Relaxed crystal structures

ThWO4(TeO3) (P21/c), relaxed in r2SCAN:
{"group": "P2_1/c", "cell": {"a": 4.129, "b": 8.566, "c": 15.394, "beta": 92.88}, "sites": [["Th", "4e", 0.0037, 0.1373, 0.2752], ["W", "4e", 0.1045, 0.151, 0.5548], ["Te", "4e", 0.4168, 0.575, 0.6074], ["O", "4e", 0.003, 0.0869, 0.4357], ["O", "4e", 0.0079, 0.0961, 0.848], ["O", "4e", 0.0279, 0.1477, 0.0405], ["O", "4e", 0.0374, 0.1365, 0.6758], ["O", "4e", 0.4726, 0.6458, 0.9449], ["O", "4e", 0.4909, 0.7332, 0.1689], ["O", "4e", 0.4934, 0.0699, 0.1991]]}

ThTeO5 (C2/c), relaxed in r2SCAN:
{"group": "C2/c", "cell": {"a": 9.02, "b": 6.597, "c": 7.726, "beta": 115.4}, "sites": [["Te", "4a", 0, 0, 0], ["Th", "4e", 0, 0.5389, 0.25], ["O", "4e", 0, 0.924, 0.25], ["O", "8f", 0.0087, 0.7112, 0.9721], ["O", "8f", 0.7711, 0.9851, 0.8832]]}

Th2WTeO10 (P-1), relaxed in r2SCAN:
{"group": "P-1", "cell": {"a": 5.588, "b": 11.175, "c": 7.698, "alpha": 69.83, "beta": 110.18, "gamma": 108.02}, "sites": [["Te", "1a", 0, 0, 0], ["Te", "1g", 0, 0.5, 0.5], ["W", "1b", 0, 0, 0.5], ["W", "1c", 0, 0.5, 0], ["Th", "2i", 0.5434, 0.2717, 0.2483], ["Th", "2i", 0.5427, 0.7713, 0.2518], ["O", "2i", 0.9293, 0.4666, 0.2487], ["O", "2i", 0.9319, 0.9649, 0.2508], ["O", "2i", 0.7166, 0.352, 0.9689], ["O", "2i", 0.7209, 0.8504, 0.9721], ["O", "2i", 0.7004, 0.3607, 0.5272], ["O", "2i", 0.7037, 0.8584, 0.5313], ["O", "2i", 0.7543, 0.1059, 0.8839], ["O", "2i", 0.7625, 0.6082, 0.883], ["O", "2i", 0.2165, 0.8812, 0.6164], ["O", "2i", 0.2105, 0.3767, 0.615]]}

ThTeO5 (Immm), relaxed in r2SCAN:
{"group": "Immm", "cell": {"a": 8.144, "b": 6.525, "c": 3.929}, "sites": [["Te", "2a", 0, 0, 0], ["Th", "2b", 0, 0.5, 0.5], ["O", "2c", 0.5, 0.5, 0], ["O", "4g", 0, 0.2937, 0], ["O", "4e", 0.23, 0, 0]]}
